Relaxed point defects in Y2Mo3O12 (Pba2)

Each is one defect in a periodic cell, named by the atoms that it adds and removes. Nearby atoms may have rearranged, and its site needn't be the most stable one. Unless it was free, the lattice is the bulk crystal's, which may come from another functional.

Ba in place of one Y atom (BaMo12O48Y7, charge -1), loosely relaxed in r2SCAN:
68
Lattice="10.3194 0 0 0 10.3525 0 0 0 10.6012" pbc="T T T"
Y 5.244 3.221 0.011
O 1.181 3.943 -0.001
Y 5.069 7.111 0.038
Y 10.249 8.426 0.055
O 6.293 1.116 0.27
O 1.568 6.87 0.291
O 3.989 9.21 0.329
O 8.738 3.467 0.379
O 9.151 6.359 0.384
O 6.777 8.604 0.429
O 8.973 0.066 0.466
O 3.838 5.098 0.461
O 6.475 5.226 0.476
O 3.548 1.761 0.551
O 1.308 10.312 0.741
Mo 2.063 5.248 0.791
Mo 8.19 5.018 0.985
Mo 7.261 10.194 0.982
Mo 3.057 0.155 1.063
O 0.173 2.101 2.253
O 5.635 3.075 2.253
O 4.915 7.188 2.322
O 9.987 8.459 2.317
O 1.8 5.155 2.485
O 8.273 4.942 2.725
O 7.127 10.172 2.727
O 3.291 0.117 2.794
Mo 10.194 2.13 3.985
Mo 5.233 2.988 3.965
Mo 5.384 7.375 4.014
Mo 10.303 8.293 4.037
O 3.579 3.414 4.189
O 7.089 7.016 4.244
O 8.56 1.586 4.328
O 1.68 8.636 4.39
O 10.224 3.813 4.543
O 10.027 6.605 4.482
O 5.328 1.302 4.578
O 5.108 9.061 4.58
O 1.122 1.156 4.772
O 6.327 4.06 4.844
O 9.203 9.309 4.948
Y 3.186 0.045 5.028
Y 8.33 5.133 4.991
O 4.447 6.33 5.003
Y 7.116 10.275 5.044
Ba 2.032 5.362 5.146
O 3.359 1.528 6.654
O 8.522 3.695 6.727
O 7.087 1.243 6.84
O 8.358 6.406 6.823
O 6.926 8.853 6.786
O 3.175 9.071 6.787
O 1.65 3.745 7.171
O 1.421 6.872 7.194
Mo 7.847 2.499 7.811
Mo 7.668 7.655 7.84
Mo 2.624 2.53 7.919
Mo 2.424 8.023 8.003
O 9.148 1.784 8.757
O 3.919 3.307 8.837
O 6.677 3.248 8.895
O 6.428 6.938 8.854
O 3.676 7.167 8.924
O 8.909 8.388 8.865
O 1.632 1.552 9.005
O 1.371 8.968 9.05
Y 0.095 1.905 10.59

Ba in place of one Y atom (BaMo12O48Y7, charge +1), loosely relaxed in r2SCAN:
68
Lattice="10.3194 0 0 0 10.3525 0 0 0 10.6012" pbc="T T T"
Y 4.865 3.01 0.048
O 6.307 1.149 0.121
O 8.452 3.157 0.121
O 9.116 6.315 0.106
O 4.134 9.098 0.148
O 8.997 0.013 0.35
O 3.78 5.032 0.486
O 6.6 5.245 0.536
O 1.713 7.074 0.508
O 0.844 4.402 0.601
O 6.802 8.634 0.559
O 3.4 1.507 0.844
Mo 8.304 4.967 0.823
O 1.441 9.886 0.853
Mo 7.309 10.275 0.941
Mo 2.119 5.487 1.1
Mo 3.165 10.133 1.179
O 5.443 3.05 2.196
O 4.85 7.193 2.256
O 9.956 8.229 2.263
O 8.557 4.895 2.529
O 0.112 2.093 2.576
O 7.248 0.13 2.686
O 2.097 5.565 2.843
O 3.502 9.921 2.867
Mo 5.175 3.032 3.937
Mo 5.274 7.312 3.959
Mo 10.29 8.216 3.987
O 6.903 6.684 4.182
Mo 0.069 2.168 4.293
O 3.596 3.672 4.28
O 1.548 8.849 4.409
O 10.265 6.504 4.527
O 5.27 1.34 4.574
O 5.304 9.007 4.554
O 6.456 3.977 4.663
O 8.822 1.567 4.839
O 0.11 3.909 4.798
O 9.009 9.1 4.792
O 1.484 1.312 4.919
Y 8.417 5.178 4.916
O 4.063 6.449 4.886
Y 7.165 0.037 5.048
Y 2.021 5.346 5.059
Y 3.323 10.291 5.085
O 2.305 4.008 6.743
O 8.4 6.507 6.691
O 3.625 1.416 6.756
O 8.092 3.851 6.777
O 1.694 6.718 6.797
O 6.928 8.964 6.763
O 3.381 8.993 6.85
O 7.226 1.279 7.192
Mo 2.513 2.488 7.599
Mo 7.683 7.722 7.749
O 0.964 1.748 7.877
Mo 2.527 7.835 7.869
Mo 7.479 2.794 7.974
O 6.006 3.403 8.685
O 6.483 6.954 8.788
O 8.905 8.452 8.772
O 3.662 6.956 8.89
O 1.345 8.678 8.869
O 3.134 2.85 9.233
O 8.863 3.035 9.337
Ba 0.646 1.892 10.556
Y 5.149 7.071 10.568
Y 10.221 8.407 10.59

Ba in place of one Y atom (BaMo12O48Y7, atomic moments summing to 0.9 μB), loosely relaxed in r2SCAN:
68
Lattice="10.3194 0 0 0 10.3525 0 0 0 10.6012" pbc="T T T"
Y 10.251 8.381 0.066
O 4.127 9.32 0.13
Y 5.229 3.227 0.215
O 8.37 3.573 0.199
O 1.029 4.481 0.234
O 6.284 1.143 0.412
O 9.18 6.372 0.415
O 3.422 1.81 0.55
O 3.82 5.106 0.5
O 6.722 8.561 0.48
O 8.939 10.261 0.509
O 6.414 5.428 0.64
O 1.837 7.185 0.627
O 1.434 10.097 0.595
Mo 3.116 0.109 0.987
Mo 8.132 5.099 1.019
Mo 2.147 5.507 1.049
Mo 7.244 10.139 1.032
O 4.72 7.277 2.281
O 5.536 3.324 2.402
O 9.998 8.316 2.356
O 0.317 1.96 2.579
O 8.383 4.825 2.741
O 3.326 10.321 2.718
O 1.963 5.336 2.784
O 7.184 10.114 2.784
Mo 5.174 7.281 3.973
Mo 5.135 3.043 4.085
Mo 0.013 8.195 4.064
O 6.813 6.699 4.205
O 5.281 1.278 4.347
Mo 0.03 2.094 4.271
O 3.476 3.529 4.357
O 1.652 8.741 4.395
O 8.704 1.553 4.629
O 10.216 6.468 4.555
O 5.126 8.963 4.616
O 0.106 3.837 4.739
O 4.009 6.308 4.849
O 9.121 9.131 4.92
O 6.302 3.959 5.03
Y 8.359 5.091 5.002
Y 1.952 5.234 5.022
Y 3.262 10.342 4.972
Y 7.113 10.289 5.022
O 1.296 1.179 5.098
O 3.838 1.592 6.507
O 6.702 1.455 6.679
O 8.29 6.465 6.739
O 1.714 6.717 6.679
O 8.511 3.691 6.793
O 2.179 3.935 6.821
O 6.949 8.998 6.834
O 3.212 9.16 6.849
Mo 2.978 2.612 7.649
Mo 7.614 2.517 7.728
Mo 7.608 7.686 7.815
Mo 2.438 7.877 7.789
O 1.808 1.66 8.474
O 8.738 1.549 8.584
O 4.153 3.286 8.847
O 3.582 7.047 8.837
O 6.321 6.961 8.769
O 1.186 8.562 8.802
O 6.487 3.365 8.925
O 8.823 8.311 8.912
Ba 0.197 2.038 10.505
Y 4.998 7.162 10.578

Pd in place of one Y atom (Mo12O48PdY7, charge -1), loosely relaxed in r2SCAN:
68
Lattice="10.3194 0 0 0 10.3525 0 0 0 10.6012" pbc="T T T"
Y 5.217 3.175 0.024
Y 5.08 7.126 0.007
Y 10.264 8.514 0.007
O 1.192 4.042 0.222
O 6.379 1.196 0.291
O 8.798 3.585 0.322
O 9.105 6.465 0.343
O 4.047 9.175 0.348
O 3.547 1.699 0.378
O 1.608 6.908 0.441
O 3.841 5.122 0.519
O 6.478 5.224 0.513
O 6.711 8.604 0.452
O 1.411 10.099 0.632
O 8.941 10.253 0.609
Mo 3.067 0.124 1.029
Mo 8.21 5.108 0.982
Mo 2.118 5.326 0.981
Mo 7.246 10.183 1.024
O 5.398 3.135 2.31
O 4.915 7.17 2.313
O 10.098 8.275 2.319
O 0.261 2.039 2.455
O 8.355 5.027 2.732
O 1.947 5.301 2.727
O 3.257 0.193 2.783
O 7.068 10.192 2.779
Mo 5.129 3.04 4.041
Mo 5.194 7.305 4.039
Mo 0.041 8.217 4.039
Mo 10.291 2.127 4.125
O 3.51 3.594 4.417
O 6.815 6.753 4.422
O 1.67 8.756 4.417
O 8.635 1.59 4.487
O 5.233 1.335 4.597
O 0.07 3.879 4.631
O 10.243 6.502 4.571
O 5.084 9.019 4.557
O 9.117 9.162 4.845
O 6.364 3.987 4.851
O 3.953 6.368 4.859
Y 3.208 0.058 5.034
O 1.225 1.184 4.96
Y 8.397 5.108 5.021
Y 1.923 5.233 5.004
Y 7.111 10.316 5.023
O 1.741 6.653 6.737
O 6.91 8.859 6.732
O 3.431 1.458 6.811
O 8.531 3.671 6.767
O 1.965 3.917 6.791
O 8.425 6.438 6.81
O 3.289 9.051 6.806
O 7.013 1.255 6.872
Mo 7.802 2.485 7.84
Mo 2.676 2.685 7.817
Mo 7.657 7.678 7.803
Mo 2.498 7.834 7.801
O 9.05 1.684 8.824
O 1.419 1.955 8.838
O 3.897 3.445 8.824
O 6.418 6.933 8.805
O 8.837 8.459 8.84
O 1.259 8.6 8.772
O 6.64 3.289 8.89
O 3.656 7.051 8.876
Pd 10.29 2.799 9.886

Pd in place of one Y atom (Mo12O48PdY7, charge +1), loosely relaxed in r2SCAN:
68
Lattice="10.3194 0 0 0 10.3525 0 0 0 10.6012" pbc="T T T"
Y 5.345 3.173 0.046
Y 0.091 1.997 0.056
O 6.333 1.103 0.211
O 3.962 9.117 0.266
O 1.337 10.316 0.313
O 8.727 3.479 0.446
O 9.169 6.363 0.42
O 8.989 0.065 0.498
O 3.601 1.677 0.497
O 6.484 5.26 0.533
O 1.681 6.939 0.609
O 6.719 8.587 0.618
O 3.809 5.078 0.669
O 1.145 4.129 0.785
Mo 3.027 0.088 0.962
Mo 7.277 10.209 1.012
Mo 8.204 5.043 1.054
Mo 2.17 5.422 1.329
O 10.085 8.496 2.208
O 5.593 3.029 2.326
O 0.361 2.062 2.376
O 4.755 7.043 2.39
O 3.076 0.03 2.71
O 7.129 0.068 2.75
O 8.316 4.916 2.799
O 2.106 5.72 3.115
Mo 10.265 8.339 3.95
Mo 5.061 2.988 3.981
O 3.318 3.493 4.036
Mo 0.152 2.288 4.098
Mo 5.073 7.15 4.1
O 6.73 6.721 4.391
O 9.788 6.72 4.41
O 1.614 8.68 4.406
O 8.786 1.988 4.481
O 5.139 1.304 4.587
O 4.928 8.854 4.578
O 0.53 4.001 4.671
O 9.163 9.476 4.736
O 1.213 1.163 4.898
O 6.179 3.959 4.883
Y 7.209 0.155 5.019
Pd 2.31 4.972 4.956
Y 3.122 10.218 5.047
Y 8.352 5.182 5.073
O 4.013 6.032 5.084
O 1.597 6.398 6.202
O 6.934 9.009 6.647
O 2.5 4.098 6.699
O 3.247 1.314 6.835
O 7.101 1.436 6.816
O 8.697 3.779 6.788
O 3.105 8.792 6.815
O 8.238 6.496 6.88
Mo 2.347 7.399 7.563
Mo 2.811 2.717 7.791
Mo 7.533 7.814 7.799
Mo 7.933 2.597 7.851
O 1.054 7.997 8.585
O 3.492 6.681 8.682
O 9.153 1.78 8.819
O 4.158 3.189 8.789
O 6.201 7.183 8.771
O 1.482 2.37 8.896
O 6.804 3.388 8.943
O 8.707 8.521 8.906
Y 4.999 7.092 10.599
Y 10.24 8.384 10.551

Pd in place of one Y atom (Mo12O48PdY7, charge +3), loosely relaxed in r2SCAN:
68
Lattice="10.3194 0 0 0 10.3525 0 0 0 10.6012" pbc="T T T"
Pd 10.313 2.399 0.001
Y 5.455 6.832 0.026
O 9.337 6.035 0.212
O 3.614 1.428 0.269
O 6.674 8.846 0.345
O 6.491 1.305 0.493
O 6.775 4.817 0.467
O 3.999 4.972 0.493
O 1.92 9.535 0.519
O 1.763 6.674 0.738
O 9.383 10.133 0.878
Mo 2.257 5.041 0.996
Mo 7.393 10.271 1.03
Mo 8.426 4.924 1.173
Mo 2.484 0.615 1.296
O 9.274 3.276 1.527
O 0.99 1.76 1.661
O 5.233 7.287 2.209
O 5.049 2.931 2.315
O 10.177 8.168 2.272
O 2.029 4.624 2.679
O 8.291 5.682 2.705
O 7.141 10.174 2.734
O 3.27 0.221 2.776
Mo 0.055 2.354 3.463
O 9.034 1.384 3.895
Mo 5.076 7.369 3.966
Mo 0.057 8.207 4.011
Mo 5.271 2.999 4.051
O 1.414 1.694 4.286
O 10.138 3.903 4.292
O 6.799 3.783 4.372
O 3.543 6.638 4.376
O 1.477 9.133 4.451
O 0.203 6.508 4.622
O 5.128 9.071 4.553
O 6.436 6.564 4.721
O 8.919 8.913 4.691
O 5.321 1.34 4.802
O 3.894 3.808 4.786
Y 8.358 5.403 5.03
Y 3.276 0.019 5.119
Y 2.017 5.047 5.088
Y 7.202 10.328 5.123
O 7.985 1.349 6.847
O 8.116 4.127 6.805
O 8.689 6.788 6.765
O 3.297 8.906 6.785
O 2.933 1.275 6.939
O 1.495 3.641 6.896
O 2.51 6.186 6.927
O 6.962 9.038 6.916
Mo 7.952 2.777 7.874
Mo 2.773 7.636 7.88
Mo 7.804 7.809 7.88
Mo 2.26 2.499 7.988
O 1.257 8.067 8.646
O 6.398 2.884 8.661
O 3.58 3.264 8.833
O 6.685 6.797 8.806
O 8.886 8.545 9.065
O 1.148 1.627 9.203
O 9.195 3.095 9.178
O 3.937 7.371 9.197
O 9.134 0.786 10.436
Y 5.167 3.035 10.545
O 1.245 3.968 10.579
Y 0.17 8.143 10.572

Pd in place of one Y atom (Mo12O48PdY7, charge -3), loosely relaxed in r2SCAN:
68
Lattice="10.3194 0 0 0 10.3525 0 0 0 10.6012" pbc="T T T"
Y 5.202 3.245 0.015
Y 10.261 8.394 0.039
O 1.131 3.991 0.072
Y 5.027 7.092 0.083
O 6.286 1.118 0.242
O 9.163 6.327 0.275
O 4.022 9.222 0.334
O 8.7 3.429 0.426
O 8.973 0.072 0.47
O 3.531 1.754 0.521
O 3.837 5.084 0.513
O 6.483 5.238 0.458
O 1.591 6.914 0.509
O 6.769 8.592 0.462
O 1.314 10.277 0.585
Mo 2.067 5.247 0.913
Mo 3.041 0.147 1.031
Mo 8.197 5.024 0.961
Mo 7.258 10.2 0.967
O 0.247 2.044 2.244
O 5.529 3.15 2.245
O 4.857 7.143 2.332
O 10.004 8.456 2.298
O 1.854 5.04 2.577
O 8.3 5.041 2.696
O 7.113 10.228 2.71
O 3.199 0.134 2.769
Mo 10.242 2.148 3.986
Mo 5.239 3.042 4.001
Mo -0.001 8.288 4.035
Mo 5.304 7.334 4.052
O 8.623 1.535 4.34
O 7.014 6.955 4.295
O 3.637 3.572 4.372
O 1.647 8.784 4.417
O 10.193 3.82 4.479
O 10.069 6.621 4.474
O 5.295 1.318 4.582
O 5.076 9.064 4.569
O 1.182 1.242 4.837
O 6.45 4.063 4.828
O 9.135 9.253 4.925
Y 3.208 0.069 5.05
Y 8.423 5.176 5.006
Y 7.082 10.286 5.013
O 4.348 6.298 5.052
Pd 2.835 5.07 5.805
O 3.403 1.547 6.687
O 7.092 1.265 6.822
O 8.547 3.721 6.77
O 6.875 8.879 6.784
O 3.225 9.095 6.806
O 8.364 6.448 6.866
O 1.75 6.646 6.889
O 1.631 3.801 7.01
Mo 7.834 2.516 7.813
Mo 2.619 2.638 7.849
Mo 7.618 7.692 7.852
Mo 2.482 7.871 7.867
O 9.105 1.785 8.787
O 1.575 1.678 8.939
O 6.652 3.263 8.887
O 3.864 3.411 8.864
O 6.383 6.963 8.86
O 8.807 8.46 8.905
O 1.239 8.646 8.882
O 3.662 7.106 8.971
Y 0.114 1.936 10.588

Pd in place of one Y atom (Mo12O48PdY7, charge -2, atomic moments summing to 1 μB), loosely relaxed in r2SCAN:
68
Lattice="10.3194 0 0 0 10.3525 0 0 0 10.6012" pbc="T T T"
Y 5.249 3.2 0.018
Y 5.047 7.123 0.022
Y 10.252 8.476 0.039
O 1.14 4.24 0.182
O 6.333 1.135 0.313
O 9.195 6.4 0.338
O 3.539 1.742 0.432
O 8.699 3.549 0.419
O 4.088 9.232 0.358
O 3.853 5.125 0.528
O 6.477 5.284 0.5
O 1.717 7.049 0.523
O 6.736 8.539 0.454
O 1.42 10.091 0.591
O 8.923 10.238 0.623
Mo 3.059 0.149 1.03
Mo 8.206 5.102 1.013
Mo 2.13 5.405 0.996
Mo 7.226 10.135 1.028
O 5.473 3.18 2.306
O 4.881 7.197 2.336
O 10.046 8.281 2.355
O 0.388 1.981 2.485
O 1.927 5.308 2.746
O 3.212 0.19 2.791
O 8.332 5.047 2.777
O 7.05 10.114 2.784
Mo 5.138 3.044 4.02
Mo 10.309 2.108 4.127
Mo 5.188 7.311 4.058
Mo 0.036 8.213 4.066
O 8.63 1.586 4.399
O 3.499 3.565 4.352
O 6.819 6.778 4.422
O 1.675 8.742 4.408
O 5.25 1.324 4.51
O 0.078 3.864 4.606
O 10.23 6.501 4.602
O 5.06 9.017 4.601
O 6.332 3.999 4.884
O 3.98 6.338 4.881
O 9.142 9.177 4.895
Y 3.204 0.082 5.037
O 1.187 1.161 5.036
Y 8.392 5.084 5.037
Y 1.927 5.213 4.994
Y 7.115 10.321 5.02
O 3.543 1.516 6.717
O 8.578 3.641 6.738
O 1.75 6.676 6.7
O 6.923 8.874 6.736
O 6.952 1.296 6.785
O 1.992 3.936 6.771
O 8.386 6.425 6.826
O 3.237 9.105 6.835
Mo 7.814 2.452 7.81
Mo 2.737 2.684 7.778
Mo 7.626 7.672 7.815
Mo 2.462 7.85 7.798
O 9.014 1.563 8.71
O 1.518 1.891 8.735
O 3.935 3.433 8.839
O 6.343 6.951 8.775
O 1.185 8.56 8.76
O 6.688 3.253 8.92
O 3.619 7.076 8.878
O 8.794 8.426 8.883
Pd 10.295 2.77 9.874

Pd in place of one Y atom (Mo12O48PdY7, atomic moments summing to 1 μB), loosely relaxed in r2SCAN:
68
Lattice="10.3194 0 0 0 10.3525 0 0 0 10.6012" pbc="T T T"
Y 4.982 7.089 0.008
Y 0.059 1.989 0.067
Y 5.324 3.195 0.052
O 6.328 1.117 0.219
O 3.966 9.151 0.234
O 1.336 10.322 0.334
O 8.702 3.479 0.404
O 9.177 6.362 0.389
O 8.985 0.039 0.483
O 3.59 1.7 0.501
O 6.478 5.266 0.507
O 6.712 8.591 0.549
O 1.688 6.939 0.608
O 3.814 5.065 0.683
O 1.135 4.117 0.826
Mo 3.031 0.102 0.957
Mo 8.199 5.047 1.017
Mo 7.268 10.198 0.988
Mo 2.172 5.418 1.346
O 10.092 8.467 2.221
O 0.207 1.986 2.344
O 5.588 3.069 2.32
O 4.82 7.146 2.349
O 3.099 0.021 2.704
O 7.113 10.351 2.727
O 8.296 4.925 2.756
O 2.128 5.709 3.109
Mo 5.088 3.043 3.992
Mo 10.27 8.32 3.968
Mo 10.309 2.203 4.08
O 3.362 3.535 4.103
Mo 5.227 7.284 4.056
O 6.891 6.818 4.303
O 9.88 6.681 4.435
O 1.6 8.739 4.441
O 8.645 1.794 4.484
O 5.144 1.358 4.594
O 0.202 3.916 4.568
O 5.074 9.011 4.569
O 9.106 9.39 4.75
O 1.195 1.208 4.89
O 6.226 4.011 4.88
Y 7.105 0.045 5.021
Pd 2.332 5.016 5.013
Y 8.422 5.129 5.039
O 4.204 6.238 5.03
Y 3.128 10.278 5.036
O 1.678 6.476 6.297
O 2.394 4.074 6.734
O 6.947 8.915 6.699
O 7.033 1.333 6.848
O 8.638 3.683 6.766
O 3.191 8.863 6.802
O 3.252 1.332 6.851
O 8.272 6.408 6.88
Mo 2.408 7.505 7.596
Mo 7.876 2.521 7.844
Mo 2.774 2.719 7.814
Mo 7.57 7.715 7.821
O 1.128 8.146 8.617
O 3.533 6.754 8.726
O 9.106 1.732 8.827
O 4.111 3.238 8.809
O 6.249 7.084 8.804
O 1.45 2.338 8.92
O 6.762 3.348 8.927
O 8.753 8.436 8.911
Y 10.269 8.382 10.564

Pd in place of one Y atom (Mo12O48PdY7, charge +2, atomic moments summing to 1 μB), loosely relaxed in r2SCAN:
68
Lattice="10.3194 0 0 0 10.3525 0 0 0 10.6012" pbc="T T T"
Y 5.252 3.233 0.019
Y 10.245 8.423 0.015
Y 5.212 7.128 0.093
O 6.461 1.309 0.319
O 3.673 1.602 0.321
O 1.348 3.842 0.314
O 1.502 6.72 0.251
O 1.347 10.342 0.328
O 9.042 6.472 0.364
O 3.919 9.046 0.383
O 8.861 3.572 0.49
O 3.869 5.161 0.47
O 6.724 8.749 0.516
O 9.05 0.055 0.59
O 6.492 5.18 0.586
Mo 2.145 5.256 0.947
Mo 3.042 0.095 0.965
Mo 7.313 10.315 1.049
Mo 8.225 5.1 1.077
O 0.28 2.026 2.284
O 5.236 3.113 2.324
O 10.269 8.23 2.264
O 4.943 7.063 2.392
O 3.103 0.141 2.719
O 1.939 5.356 2.704
O 7.135 0.033 2.784
O 8.38 5.14 2.825
Mo 0.088 2.161 4.019
Mo 0.05 8.163 4.019
Mo 5.125 2.973 4.068
Mo 4.994 7.185 4.133
O 8.822 1.606 4.5
O 1.574 8.864 4.51
O 5.167 1.246 4.6
O 3.559 3.589 4.629
O 0.286 3.897 4.583
Pd 1.957 5.093 4.629
O 0.034 6.474 4.638
O 5.02 8.92 4.583
O 6.508 6.517 4.689
O 8.995 9.023 4.704
O 1.333 1.232 4.812
O 6.483 3.799 4.794
O 3.545 6.364 4.835
Y 3.219 10.332 5.017
Y 7.127 10.323 5.047
Y 8.407 5.156 5.11
O 2.161 4.773 6.609
O 3.215 1.667 6.744
O 3.131 8.687 6.695
O 7.057 1.333 6.798
O 8.625 3.709 6.79
O 8.468 6.528 6.84
O 6.919 8.915 6.775
O 1.554 5.857 7.404
Mo 2.609 3.034 7.616
Mo 7.812 2.536 7.828
Mo 2.494 7.539 7.834
Mo 7.688 7.746 7.841
O 1.289 2.459 8.55
O 1.292 8.388 8.724
O 6.593 3.319 8.837
O 3.812 3.498 8.75
O 8.999 1.749 8.865
O 6.482 6.985 8.874
O 3.769 7.09 8.901
O 8.883 8.542 8.868
Y 0.053 1.952 10.585

Sn in place of one Mo atom (Mo11O48SnY8, charge -2), loosely relaxed in r2SCAN:
68
Lattice="10.3194 0 0 0 10.3525 0 0 0 10.6012" pbc="T T T"
Y 0.077 1.93 0.006
Y 5.1 7.112 0.061
Y 10.205 8.392 0.112
O 6.288 1.144 0.237
O 9.161 6.24 0.184
O 1.146 3.99 0.296
O 4.002 9.184 0.324
O 3.547 1.73 0.373
O 1.61 6.863 0.441
O 8.966 0.136 0.463
O 8.672 3.378 0.477
O 3.839 5.081 0.486
O 6.475 5.213 0.534
O 6.775 8.626 0.51
O 1.33 10.317 0.513
Mo 3.053 0.158 0.982
Mo 8.212 5.002 0.97
Mo 2.119 5.284 0.986
Mo 7.269 10.245 0.992
O 9.913 8.363 2.174
O 0.264 2.012 2.28
O 5.373 3.103 2.266
O 4.852 7.135 2.325
O 7.106 -0.001 2.721
O 3.219 0.226 2.714
O 8.396 5.074 2.701
O 2.016 5.274 2.725
Mo 10.283 2.095 4.016
Mo 5.124 3.023 4.019
Mo 5.177 7.278 4.05
Sn 0.034 8.276 4.06
O 8.632 1.656 4.38
O 3.52 3.612 4.417
O 6.811 6.751 4.381
O 1.911 8.621 4.439
O 5.115 9.004 4.536
O 5.214 1.326 4.572
O 0.135 3.787 4.555
O 10.271 6.376 4.633
O 1.144 1.089 4.838
O 6.383 3.971 4.796
O 4.01 6.328 4.94
Y 8.47 5.209 5.001
Y 1.885 5.345 5.025
O 8.966 9.21 5.039
Y 3.154 10.251 5.008
Y 7.163 10.264 5.055
O 3.329 1.468 6.705
O 8.601 3.745 6.731
O 7.081 1.326 6.819
O 1.885 3.928 6.802
O 8.323 6.502 6.826
O 1.797 6.674 6.847
O 6.742 8.907 6.875
O 3.354 9.084 6.944
Mo 7.848 2.564 7.793
Mo 2.65 2.677 7.774
Mo 7.603 7.731 7.854
Mo 2.527 7.866 7.903
O 9.092 1.821 8.784
O 3.932 3.391 8.754
O 1.486 1.917 8.862
O 6.68 3.342 8.867
O 6.431 6.925 8.898
O 8.796 8.501 8.901
O 1.278 8.618 8.88
O 3.678 7.053 8.975
Y 5.236 3.224 10.588

Sn in place of one Mo atom (Mo11O48SnY8), loosely relaxed in r2SCAN:
68
Lattice="10.3194 0 0 0 10.3525 0 0 0 10.6012" pbc="T T T"
Y 5.293 3.22 0.025
Y 5.106 7.083 0.077
Y 10.197 8.379 0.146
O 6.317 1.094 0.241
O 9.369 6.209 0.315
O 4.057 9.206 0.266
O 9.003 0.05 0.537
O 4.06 5.068 0.518
O 6.627 5.275 0.485
O 6.845 8.571 0.537
O 1.347 10.254 0.523
O 3.564 1.718 0.604
O 8.691 3.347 0.555
Sn 2.142 5.125 0.554
O 1.785 7.119 0.904
Mo 3.067 0.087 1.032
Mo 8.307 4.99 1.024
Mo 7.278 10.201 1.013
O 1.5 6.188 2.155
O 0.376 2.051 2.251
O 5.577 3.145 2.304
O 4.954 7.247 2.36
O 9.924 8.377 2.395
O 8.365 5.066 2.778
O 3.194 10.312 2.774
O 7.108 10.287 2.757
Mo 0.052 2.15 3.971
Mo 5.101 3.078 3.98
Mo 5.164 7.327 4.088
Mo 10.301 8.201 4.096
O 3.453 3.711 4.178
O 8.754 1.59 4.358
O 5.162 1.365 4.511
O 0.155 3.881 4.467
O 6.755 6.729 4.5
O 1.592 8.768 4.485
O 10.237 6.476 4.626
O 5.106 9.045 4.63
O 1.272 1.223 4.827
O 6.297 3.984 4.889
O 3.863 6.418 4.86
O 9.083 9.13 4.947
Y 7.105 0.008 5.031
Y 8.353 5.136 5.047
Y 1.921 5.221 5.126
Y 3.214 10.338 5.063
O 3.495 1.478 6.7
O 8.633 3.703 6.723
O 7.02 1.372 6.764
O 1.934 3.836 6.815
O 8.361 6.472 6.838
O 1.709 6.603 6.836
O 6.956 8.962 6.786
O 3.2 9.031 6.928
Mo 2.659 2.55 7.81
Mo 7.825 2.555 7.79
Mo 7.629 7.723 7.842
Mo 2.453 7.777 7.917
O 1.493 1.602 8.718
O 9.023 1.753 8.786
O 6.668 3.361 8.845
O 6.323 7.03 8.793
O 3.853 3.243 8.896
O 3.567 6.937 9
O 1.215 8.446 8.964
O 8.81 8.413 8.955
O 1.046 3.848 10.324
Y 0.106 1.888 10.53

Sn in place of one Mo atom (Mo11O48SnY8, charge +2, atomic moments summing to 1.7 μB), loosely relaxed in r2SCAN:
68
Lattice="10.3194 0 0 0 10.3525 0 0 0 10.6012" pbc="T T T"
Y 5.214 3.175 0.057
O 1.192 3.99 0.25
O 1.543 6.819 0.191
O 6.317 1.151 0.282
O 6.47 5.313 0.394
O 3.987 9.215 0.362
O 9.01 0.12 0.473
O 8.685 3.517 0.489
O 6.848 8.627 0.509
O 1.335 10.336 0.459
O 3.793 5.144 0.684
Mo 8.186 5.141 0.836
O 3.585 1.705 0.854
Mo 2.054 5.337 0.92
Mo 7.309 10.245 0.998
Mo 2.995 0.075 1.144
O 10.001 8.358 1.997
O 0.233 2.015 2.292
O 5.616 3.316 2.293
O 5.001 7.237 2.293
O 8.574 5.492 2.618
O 1.493 5.621 2.681
O 7.191 10.33 2.744
O 2.939 10.076 2.869
Sn 10.124 6.8 3.018
Mo 0.056 2.059 4.036
Mo 5.111 3.14 3.958
Mo 5.133 7.332 4.034
O 3.507 3.8 4.21
O 5.09 1.385 4.417
O 10.318 3.774 4.541
O 6.637 6.578 4.546
O 5.16 9.066 4.54
O 8.874 1.295 4.556
O 3.703 6.558 4.715
O 1.44 1.28 4.783
O 6.356 3.883 4.93
O 10.165 6.372 4.876
Y 6.972 0.146 4.972
Y 3.326 0.071 5.093
Y 1.86 5.192 5.146
O 0.957 8.865 5.202
Y 8.316 5.097 5.258
O 10.236 9.353 5.627
O 7.39 8.834 6.299
O 3.36 8.902 6.683
O 8.55 3.547 6.778
O 1.941 3.771 6.806
O 6.874 1.247 6.891
O 3.515 1.405 6.859
O 1.772 6.529 6.899
O 8.316 6.267 7.109
Mo 7.698 7.801 7.705
Mo 2.556 7.802 7.814
Mo 7.735 2.44 7.874
Mo 2.675 2.579 7.87
O 6.267 7.475 8.66
O 8.856 8.602 8.745
O 1.349 8.709 8.702
O 8.972 1.694 8.865
O 1.454 1.802 8.862
O 6.624 3.312 8.925
O 3.818 3.355 8.961
O 3.666 7.051 8.952
Y 10.267 8.554 10.428
Y 0.055 1.927 10.597
O 9.133 6.304 10.587
Y 5.126 7.246 10.593
